Relaxed point defects in HfTa2O7 (Pnma)

Each is one defect in a periodic cell, named by the atoms that it adds and removes. Nearby atoms may have rearranged, and its site needn't be the most stable one. Unless it was free, the lattice is the bulk crystal's, which may come from another functional.

One interstitial He atom (HeHf8O56Ta16), relaxed in r2SCAN with the lattice free:
81
Lattice="-5.6303 0 -4.9076 5.6265 0 -4.9032 0.0056 -17.8428 14.7162" pbc="T T T"
O -1.072 -0.775 -6.54
O 0.553 -3.062 -6.346
O -3.883 -0.771 -5.733
O 1.749 -0.769 -5.732
Ta 1.875 -2.696 -4.916
Hf -5.618 -0.01 -4.907
Hf 0.005 -0.01 -4.912
O 1.638 -4.464 -4.21
O 0.08 -1.891 -3.96
O -2.734 -1.886 -3.407
O 2.893 -1.895 -3.407
O -1.175 -4.462 -3.152
Ta -0.938 -6.231 -2.453
Ta -0.934 -2.693 -2.451
Ta 4.691 -2.698 -2.45
Hf -2.802 -0.004 -2.457
Hf 2.814 -0.019 -2.458
O -1.07 -8.155 -1.634
O -1.065 -0.77 -1.63
O 0.554 -5.867 -1.441
O 0.556 -3.059 -1.438
O -2.261 -5.867 -1.02
O 3.368 -5.867 -1.02
O -2.26 -3.062 -1.023
O 3.367 -3.063 -1.018
O 1.75 -8.161 -0.827
Hf 0.007 -8.919 -0.007
Ta -3.749 -6.233 -0.004
Ta 1.877 -6.234 -0.01
Ta 1.879 -2.697 -0.002
O 1.64 -4.465 0.695
O -1.738 -9.678 0.809
O -5.548 -7.036 0.944
O 0.081 -7.038 0.945
O 0.08 -1.893 0.946
O -0.537 -11.948 1.412
O -2.732 -7.043 1.499
O 2.895 -7.034 1.498
O 1.078 -9.675 1.626
O -1.173 -4.467 1.753
Ta 0.943 -11.607 2.44
Hf -2.801 -8.926 2.449
Hf 2.816 -8.91 2.447
Ta -0.932 -6.236 2.454
O 1.173 -13.386 3.123
O -1.063 -8.159 3.275
O -2.862 -10.822 3.386
O 2.759 -10.801 3.374
O 0.558 -5.87 3.467
O -0.059 -15.969 3.958
O -0.059 -10.804 3.958
O 5.571 -10.798 3.952
O 1.75 -8.159 4.08
O -1.568 -13.386 4.324
Ta -1.86 -15.174 4.926
Ta -1.86 -11.598 4.926
Ta 3.758 -11.598 4.883
Hf 0.014 -8.92 4.906
O -1.732 -9.677 5.724
O -3.367 -14.804 5.909
O 2.239 -14.84 5.866
O -3.367 -11.969 5.909
O 2.239 -11.933 5.866
O -0.553 -14.817 6.372
O -0.553 -11.955 6.372
O 1.082 -17.103 6.542
O 1.082 -9.67 6.542
He 3.468 -13.386 7.163
Ta -4.684 -15.165 7.343
Ta 0.958 -15.166 7.349
Ta 0.958 -11.606 7.349
O 1.2 -13.386 8.03
O -2.868 -15.972 8.278
O 2.768 -15.95 8.293
O -0.056 -15.975 8.855
O -1.632 -13.386 9.129
Ta -1.868 -15.174 9.786
O -1.734 -17.094 10.62
O 3.898 -17.095 10.632
O -0.533 -14.824 11.222
O 1.082 -17.098 11.437
